Relaxed structures from a DFT study of these cases:
- the C-H pair (interstitial C and interstitial H) in Cu (Fm-3m); 108-site supercell
- interstitial C in Cu (Fm-3m); 108-site supercell
- interstitial H in Cu (Fm-3m); 108-site supercell

They can include metastable forms, forms that only their symmetry keeps from distorting, and reference structures, such as a clean host or a free molecule. Many lattices were held, and may come from another functional. Learned potentials proposed many of the starting structures, and made any amorphous part.

A supercell with interstitial C and interstitial H (1 C, 108 Cu and 1 H atoms), relaxed in r2SCAN:
110
Lattice="0 0 10.7158 10.7158 0 0 0 10.7158 0" pbc="T T T"
Cu 0 1.667 1.786
Cu 3.601 1.759 1.787
Cu 7.112 1.758 1.799
C 0.036 3.572 1.822
Cu 1.93 3.572 1.787
Cu 5.353 3.572 1.795
Cu 8.818 3.572 1.833
Cu 3.601 5.385 1.787
Cu 7.112 5.386 1.799
Cu 0 5.477 1.786
Cu 1.807 7.17 1.787
Cu 5.356 7.16 1.789
Cu 8.908 7.169 1.789
Cu 0 8.93 1.786
Cu 3.582 8.93 1.787
Cu 7.132 8.93 1.788
Cu 1.807 10.69 1.787
Cu 5.356 10.699 1.789
Cu 8.908 10.69 1.789
Cu 1.807 1.763 3.593
Cu 5.353 1.767 3.59
Cu 8.906 1.757 3.601
Cu 3.602 3.572 3.598
Cu 7.111 3.572 3.602
Cu 1.807 5.38 3.593
Cu 5.353 5.377 3.59
Cu 8.906 5.387 3.601
Cu 0.001 7.17 3.593
Cu 3.577 7.155 3.578
Cu 7.133 7.158 3.582
Cu 1.798 8.93 3.584
Cu 5.356 8.93 3.581
Cu 8.916 8.93 3.584
Cu 0.001 10.69 3.593
Cu 3.577 10.705 3.578
Cu 7.133 10.702 3.582
Cu 0.001 3.572 3.716
Cu 0.001 1.759 5.387
Cu 3.579 1.776 5.365
Cu 7.132 1.775 5.367
Cu 1.812 3.572 5.388
Cu 5.356 3.572 5.372
Cu 8.908 3.572 5.392
Cu 0.001 5.385 5.387
Cu 3.579 5.368 5.365
Cu 7.132 5.369 5.367
Cu 1.792 7.155 5.363
Cu 5.355 7.154 5.365
Cu 8.923 7.158 5.368
Cu 0.001 8.93 5.368
Cu 3.577 8.93 5.363
Cu 7.136 8.93 5.365
Cu 1.792 10.705 5.363
Cu 5.355 10.705 5.365
Cu 8.923 10.702 5.368
Cu 1.804 1.767 7.139
Cu 5.353 1.773 7.139
Cu 8.917 1.764 7.141
Cu 0.009 3.572 7.139
Cu 3.586 3.572 7.142
Cu 7.125 3.572 7.141
Cu 1.804 5.377 7.139
Cu 5.353 5.371 7.139
Cu 8.917 5.38 7.141
Cu 0.003 7.16 7.142
Cu 3.579 7.154 7.141
Cu 7.134 7.157 7.14
Cu 1.795 8.93 7.142
Cu 5.355 8.93 7.141
Cu 8.923 8.93 7.144
Cu 0.003 10.699 7.142
Cu 3.579 10.705 7.141
Cu 7.134 10.702 7.14
Cu 0.013 1.758 8.898
Cu 3.581 1.775 8.918
Cu 7.123 1.766 8.909
Cu 1.816 3.572 8.897
Cu 5.355 3.572 8.911
Cu 8.916 3.572 8.859
Cu 0.013 5.386 8.898
Cu 3.581 5.369 8.918
Cu 7.123 5.378 8.909
Cu 1.796 7.158 8.919
Cu 5.354 7.157 8.92
Cu 8.923 7.155 8.916
Cu 0.002 8.93 8.918
Cu 3.579 8.93 8.922
Cu 7.136 8.93 8.922
Cu 1.796 10.702 8.919
Cu 5.354 10.702 8.92
Cu 8.923 10.705 8.916
Cu 0.047 3.572 10.604
H 8.822 3.572 10.608
Cu 8.907 1.734 10.693
Cu 1.815 1.757 10.692
Cu 5.355 1.764 10.703
Cu 3.606 3.572 10.694
Cu 7.073 3.572 10.702
Cu 1.815 5.387 10.692
Cu 5.355 5.38 10.703
Cu 8.907 5.41 10.693
Cu 0.003 7.169 10.694
Cu 3.582 7.158 10.709
Cu 7.13 7.155 10.709
Cu 1.798 8.93 10.702
Cu 5.358 8.93 10.709
Cu 8.917 8.93 10.703
Cu 0.003 10.69 10.694
Cu 3.582 10.702 10.709
Cu 7.13 10.705 10.709

A supercell with interstitial C and interstitial H (1 C, 108 Cu and 1 H atoms), relaxed in r2SCAN:
110
Lattice="0 0 10.7158 10.7158 0 0 0 10.7158 0" pbc="T T T"
Cu 0 1.635 1.786
Cu 3.6 1.765 1.786
Cu 7.116 1.765 1.786
C 0 3.528 1.786
Cu 1.909 3.571 1.786
Cu 5.358 3.57 1.786
Cu 8.807 3.571 1.786
Cu 0 5.426 1.786
Cu 3.602 5.374 1.786
Cu 7.113 5.374 1.786
H 0 7.155 1.786
Cu 1.845 7.169 1.786
Cu 5.358 7.155 1.786
Cu 8.871 7.169 1.786
Cu 3.588 8.933 1.786
Cu 7.128 8.933 1.786
Cu 0 8.99 1.786
Cu 1.82 10.69 1.786
Cu 5.358 10.705 1.786
Cu 8.896 10.69 1.786
Cu 1.809 1.763 3.595
Cu 5.358 1.774 3.586
Cu 8.907 1.763 3.595
Cu 3.599 3.569 3.595
Cu 7.117 3.569 3.595
Cu 1.818 5.371 3.604
Cu 5.358 5.37 3.588
Cu 8.898 5.371 3.604
Cu 0 7.169 3.631
Cu 3.584 7.152 3.586
Cu 7.132 7.152 3.586
Cu 1.81 8.939 3.596
Cu 5.358 8.932 3.582
Cu 8.906 8.939 3.596
Cu 0 10.69 3.606
Cu 3.586 10.712 3.583
Cu 7.13 10.712 3.583
Cu 0 3.571 3.695
Cu 0 1.765 5.386
Cu 3.582 1.781 5.368
Cu 7.134 1.781 5.368
Cu 1.809 3.569 5.385
Cu 5.358 3.57 5.371
Cu 8.907 3.569 5.385
Cu 0 5.374 5.388
Cu 3.585 5.362 5.371
Cu 7.131 5.362 5.371
Cu 1.8 7.152 5.37
Cu 5.358 7.152 5.368
Cu 8.916 7.152 5.37
Cu 0 8.933 5.374
Cu 3.584 8.934 5.37
Cu 7.132 8.934 5.37
Cu 1.797 10.712 5.372
Cu 5.358 10.712 5.367
Cu 8.919 10.712 5.372
Cu 1.8 1.774 7.144
Cu 5.358 1.779 7.144
Cu 8.915 1.774 7.144
Cu 0 3.57 7.144
Cu 3.585 3.57 7.144
Cu 7.131 3.57 7.144
Cu 1.802 5.37 7.144
Cu 5.358 5.365 7.144
Cu 8.913 5.37 7.144
Cu 0 7.155 7.144
Cu 3.582 7.152 7.144
Cu 7.134 7.152 7.144
Cu 1.796 8.932 7.144
Cu 5.358 8.932 7.144
Cu 8.92 8.932 7.144
Cu 0 10.705 7.144
Cu 3.581 10.712 7.144
Cu 7.135 10.712 7.144
Cu 0 1.765 8.902
Cu 3.582 1.781 8.92
Cu 7.134 1.781 8.92
Cu 1.809 3.569 8.903
Cu 5.358 3.57 8.917
Cu 8.907 3.569 8.903
Cu 0 5.374 8.899
Cu 3.585 5.362 8.917
Cu 7.131 5.362 8.917
Cu 1.8 7.152 8.918
Cu 5.358 7.152 8.92
Cu 8.916 7.152 8.918
Cu 0 8.933 8.914
Cu 3.584 8.934 8.918
Cu 7.132 8.934 8.918
Cu 1.797 10.712 8.916
Cu 5.358 10.712 8.921
Cu 8.919 10.712 8.916
Cu 0 3.571 10.593
Cu 1.809 1.763 10.693
Cu 5.358 1.774 10.701
Cu 8.907 1.763 10.693
Cu 3.599 3.569 10.693
Cu 7.117 3.569 10.693
Cu 1.818 5.371 10.684
Cu 5.358 5.37 10.699
Cu 8.898 5.371 10.684
Cu 0 7.169 10.657
Cu 3.584 7.152 10.702
Cu 7.132 7.152 10.702
Cu 1.81 8.939 10.692
Cu 5.358 8.932 10.706
Cu 8.906 8.939 10.692
Cu 0 10.69 10.682
Cu 3.586 10.712 10.705
Cu 7.13 10.712 10.705

A supercell with interstitial C and interstitial H (1 C, 108 Cu and 1 H atoms), relaxed in r2SCAN:
110
Lattice="0 0 10.7158 10.7158 0 0 0 10.7158 0" pbc="T T T"
Cu 1.806 10.689 1.743
Cu 10.702 1.672 1.772
Cu 3.607 1.776 1.773
Cu 7.12 1.766 1.782
Cu 1.907 3.576 1.778
Cu 5.363 3.576 1.782
Cu 8.806 3.578 1.786
C 10.712 3.576 1.782
Cu 3.599 5.379 1.783
Cu 7.117 5.38 1.785
Cu 0.003 5.482 1.789
Cu 1.811 7.167 1.781
Cu 5.361 7.152 1.784
Cu 8.905 7.163 1.785
Cu 3.594 8.921 1.774
Cu 7.132 8.926 1.784
Cu 10.705 8.916 1.775
Cu 5.361 10.705 1.779
Cu 8.906 10.687 1.779
Cu 1.81 1.816 3.596
Cu 5.362 1.779 3.583
Cu 8.903 1.769 3.594
Cu 3.604 3.576 3.592
Cu 7.118 3.574 3.593
Cu 1.811 5.381 3.597
Cu 5.36 5.37 3.586
Cu 8.904 5.381 3.596
Cu 3.589 7.149 3.581
Cu 7.133 7.151 3.58
Cu 10.71 7.167 3.597
Cu 1.8 8.889 3.586
Cu 5.36 8.925 3.58
Cu 8.912 8.922 3.586
H 1.783 10.713 3.569
Cu 3.618 10.71 3.577
Cu 7.134 10.706 3.578
Cu 10.673 10.689 3.592
Cu 10.708 3.576 3.693
Cu 3.591 1.791 5.377
Cu 7.135 1.78 5.368
Cu 10.703 1.776 5.393
Cu 1.806 3.576 5.39
Cu 5.362 3.574 5.372
Cu 8.903 3.575 5.386
Cu 3.584 5.363 5.37
Cu 7.134 5.364 5.369
Cu 10.713 5.379 5.385
Cu 1.795 7.149 5.375
Cu 5.362 7.148 5.369
Cu 8.917 7.149 5.37
Cu 3.589 8.922 5.375
Cu 7.135 8.929 5.367
Cu 10.704 8.921 5.38
Cu 1.791 10.71 5.404
Cu 5.361 10.711 5.371
Cu 8.919 10.707 5.373
Cu 1.797 1.779 7.148
Cu 5.363 1.78 7.149
Cu 8.911 1.774 7.149
Cu 3.586 3.574 7.148
Cu 7.133 3.573 7.146
Cu 10.711 3.576 7.149
Cu 1.8 5.37 7.146
Cu 5.36 5.365 7.146
Cu 8.914 5.371 7.145
Cu 3.583 7.148 7.148
Cu 7.136 7.15 7.146
Cu 10.714 7.152 7.147
Cu 1.794 8.925 7.146
Cu 5.362 8.929 7.148
Cu 8.917 8.927 7.148
Cu 3.585 10.711 7.147
Cu 7.137 10.708 7.147
Cu 10.709 10.705 7.147
Cu 3.582 1.78 8.921
Cu 7.137 1.78 8.923
Cu 10.712 1.766 8.906
Cu 1.807 3.574 8.904
Cu 5.36 3.573 8.918
Cu 8.907 3.575 8.905
Cu -0.001 5.38 8.903
Cu 3.583 5.364 8.92
Cu 7.136 5.364 8.922
Cu 5.36 7.15 8.922
Cu 8.922 7.149 8.92
Cu 1.794 7.151 8.918
Cu 3.581 8.929 8.921
Cu 7.137 8.927 8.923
Cu 10.714 8.926 8.918
Cu 1.792 10.706 8.92
Cu 5.361 10.708 8.923
Cu 8.922 10.705 8.923
Cu 0 3.578 10.592
Cu 1.808 1.769 10.689
Cu 5.364 1.774 10.697
Cu 8.904 1.768 10.69
Cu 3.6 3.575 10.689
Cu 7.119 3.575 10.693
Cu 1.81 5.381 10.69
Cu 5.359 5.371 10.7
Cu 8.908 5.381 10.694
Cu 3.584 7.149 10.703
Cu 7.134 7.149 10.708
Cu -0.001 7.163 10.691
Cu 1.8 8.922 10.698
Cu 5.362 8.927 10.703
Cu 8.913 8.921 10.699
Cu 3.587 10.707 10.705
Cu 7.137 10.705 10.708
Cu 10.709 10.687 10.692

A supercell with interstitial C and interstitial H (1 C, 108 Cu and 1 H atoms), relaxed in r2SCAN:
110
Lattice="0 0 10.7158 10.7158 0 0 0 10.7158 0" pbc="T T T"
Cu 0 7.175 0.024
Cu 3.583 7.152 0
Cu 7.133 7.152 0
Cu 0 1.663 1.788
Cu 3.598 1.766 1.787
Cu 7.118 1.766 1.787
C 0 3.568 1.79
Cu 1.907 3.569 1.789
Cu 5.358 3.57 1.788
Cu 8.809 3.569 1.789
Cu 3.6 5.376 1.79
Cu 7.116 5.376 1.79
Cu 0 5.475 1.794
Cu 1.812 7.17 1.79
Cu 5.358 7.155 1.789
Cu 8.904 7.17 1.79
Cu 0 8.938 1.792
Cu 3.587 8.932 1.79
Cu 7.129 8.932 1.79
Cu 1.81 10.694 1.791
Cu 5.358 10.707 1.788
Cu 8.905 10.694 1.791
Cu 1.809 1.764 3.593
Cu 5.358 1.774 3.584
Cu 8.907 1.764 3.593
Cu 3.598 3.571 3.592
Cu 7.118 3.571 3.592
Cu 1.81 5.379 3.596
Cu 5.358 5.37 3.585
Cu 8.905 5.379 3.596
Cu 0 7.171 3.596
Cu 3.583 7.152 3.578
Cu 7.133 7.152 3.578
Cu 1.802 8.933 3.586
Cu 5.358 8.932 3.58
Cu 8.913 8.933 3.586
Cu 0 10.693 3.594
Cu 3.583 10.71 3.577
Cu 7.133 10.71 3.577
Cu 0 3.57 3.695
Cu 0 1.764 5.381
Cu 3.583 1.78 5.364
Cu 7.133 1.78 5.364
Cu 1.81 3.567 5.38
Cu 5.358 3.57 5.367
Cu 8.905 3.567 5.38
Cu 0 5.373 5.381
Cu 3.585 5.361 5.362
Cu 7.131 5.361 5.362
Cu 1.8 7.154 5.364
Cu 5.358 7.151 5.363
Cu 8.915 7.154 5.364
Cu 0 8.937 5.366
Cu 3.585 8.933 5.361
Cu 7.131 8.933 5.361
Cu 1.797 10.712 5.362
Cu 5.358 10.711 5.362
Cu 8.919 10.712 5.362
Cu 1.802 1.772 7.141
Cu 5.358 1.778 7.142
Cu 8.913 1.772 7.141
Cu 0 3.566 7.136
Cu 3.587 3.568 7.141
Cu 7.129 3.568 7.141
Cu 1.811 5.361 7.132
Cu 5.358 5.363 7.143
Cu 8.905 5.361 7.132
Cu 0 7.156 7.102
Cu 3.584 7.151 7.138
Cu 7.132 7.151 7.138
Cu 1.806 8.941 7.133
Cu 5.358 8.932 7.142
Cu 8.91 8.941 7.133
Cu 0 10.707 7.136
Cu 3.585 10.713 7.141
Cu 7.131 10.713 7.141
Cu 0 1.762 8.903
Cu 3.583 1.78 8.921
Cu 7.133 1.78 8.921
Cu 1.812 3.568 8.904
Cu 5.358 3.569 8.919
Cu 8.904 3.568 8.904
Cu 0 5.333 8.899
Cu 3.583 5.358 8.922
Cu 7.133 5.358 8.922
Cu 5.358 7.15 8.924
H 0 7.16 8.914
Cu 1.832 7.152 8.922
Cu 8.884 7.152 8.922
Cu 3.584 8.936 8.923
Cu 7.132 8.936 8.923
Cu 0 8.971 8.918
Cu 1.8 10.71 8.92
Cu 5.358 10.711 8.923
Cu 8.915 10.71 8.92
Cu 0 3.564 10.599
Cu 1.81 1.762 10.695
Cu 5.358 1.773 10.704
Cu 8.905 1.762 10.695
Cu 3.6 3.568 10.697
Cu 7.116 3.568 10.697
Cu 1.817 5.37 10.704
Cu 5.358 5.368 10.705
Cu 8.899 5.37 10.704
Cu 1.811 8.941 10.713
Cu 5.358 8.931 10.711
Cu 8.905 8.941 10.713
Cu 0 10.692 10.701
Cu 3.585 10.711 10.712
Cu 7.131 10.711 10.712

A supercell with interstitial C and interstitial H (1 C, 108 Cu and 1 H atoms), relaxed in r2SCAN:
110
Lattice="0 0 10.7158 10.7158 0 0 0 10.7158 0" pbc="T T T"
Cu 10.711 1.666 1.784
Cu 3.594 1.766 1.783
Cu 7.116 1.762 1.783
Cu 1.906 3.577 1.784
Cu 5.353 3.569 1.779
Cu 8.805 3.567 1.775
C 10.711 3.576 1.751
Cu 3.6 5.381 1.781
Cu 7.105 5.38 1.772
Cu 0.005 5.483 1.775
Cu 1.81 7.172 1.783
Cu 5.353 7.161 1.78
Cu 8.908 7.183 1.772
Cu 0.002 8.935 1.779
Cu 3.582 8.933 1.782
Cu 7.127 8.934 1.78
Cu 1.806 10.694 1.783
Cu 5.354 10.705 1.782
Cu 8.907 10.688 1.781
Cu 8.85 5.437 3.528
Cu 8.901 1.746 3.589
Cu 1.819 1.753 3.597
Cu 5.351 1.767 3.581
Cu 3.599 3.57 3.59
Cu 7.101 3.564 3.584
Cu 1.826 5.387 3.589
Cu 5.356 5.374 3.582
Cu 0.008 7.186 3.584
Cu 3.586 7.159 3.575
Cu 7.117 7.17 3.575
Cu 1.805 8.936 3.581
Cu 5.353 8.935 3.577
Cu 8.914 8.932 3.582
Cu 0.002 10.689 3.59
Cu 3.582 10.706 3.576
Cu 7.128 10.702 3.575
Cu 0.056 3.516 3.667
H 9.762 4.526 4.53
Cu 0.009 1.743 5.395
Cu 3.587 1.773 5.37
Cu 7.118 1.763 5.368
Cu 8.862 3.504 5.426
Cu 1.828 3.563 5.395
Cu 5.356 3.569 5.37
Cu 0.068 5.426 5.426
Cu 3.583 5.369 5.37
Cu 7.122 5.368 5.368
Cu 1.809 7.169 5.368
Cu 5.354 7.156 5.366
Cu 8.92 7.166 5.368
Cu 0.003 8.931 5.37
Cu 3.583 8.933 5.367
Cu 7.132 8.933 5.366
Cu 1.799 10.701 5.37
Cu 5.355 10.705 5.367
Cu 8.919 10.705 5.37
Cu 1.805 1.766 7.149
Cu 3.593 3.57 7.149
Cu 5.355 5.368 7.148
Cu 3.585 7.157 7.15
Cu 7.137 7.151 7.143
Cu 5.359 8.929 7.148
Cu 8.92 8.932 7.148
Cu 0.002 10.695 7.149
Cu 3.582 10.706 7.15
Cu 7.131 10.703 7.15
Cu 5.354 1.772 7.15
Cu 8.912 1.756 7.158
Cu 0.009 3.563 7.161
Cu 7.119 3.568 7.155
Cu 1.816 5.376 7.158
Cu 8.913 5.374 7.155
Cu 0.003 7.169 7.155
Cu 1.8 8.934 7.15
Cu 0.002 1.756 8.902
Cu 3.581 1.777 8.926
Cu 7.129 1.774 8.926
Cu 1.816 3.57 8.902
Cu 5.355 3.571 8.923
Cu 8.905 3.568 8.899
Cu 0.003 5.383 8.899
Cu 3.585 5.367 8.925
Cu 7.131 5.366 8.924
Cu 1.798 7.159 8.926
Cu 5.359 7.153 8.924
Cu 8.922 7.156 8.924
Cu 0.001 8.932 8.923
Cu 3.581 8.932 8.927
Cu 7.135 8.929 8.924
Cu 1.795 10.707 8.926
Cu 5.356 10.707 8.927
Cu 8.92 10.703 8.925
Cu 0.002 3.57 10.571
Cu 1.807 1.765 10.694
Cu 5.355 1.771 10.703
Cu 8.906 1.762 10.689
Cu 3.595 3.573 10.695
Cu 7.116 3.57 10.69
Cu 1.81 5.382 10.689
Cu 5.355 5.372 10.701
Cu 8.906 5.382 10.69
Cu 0.002 7.172 10.69
Cu 3.581 7.155 10.709
Cu 7.132 7.155 10.706
Cu 1.801 8.933 10.703
Cu 5.356 8.932 10.707
Cu 8.915 8.932 10.701
Cu -0.001 10.693 10.695
Cu 3.579 10.709 10.71
Cu 7.132 10.707 10.709
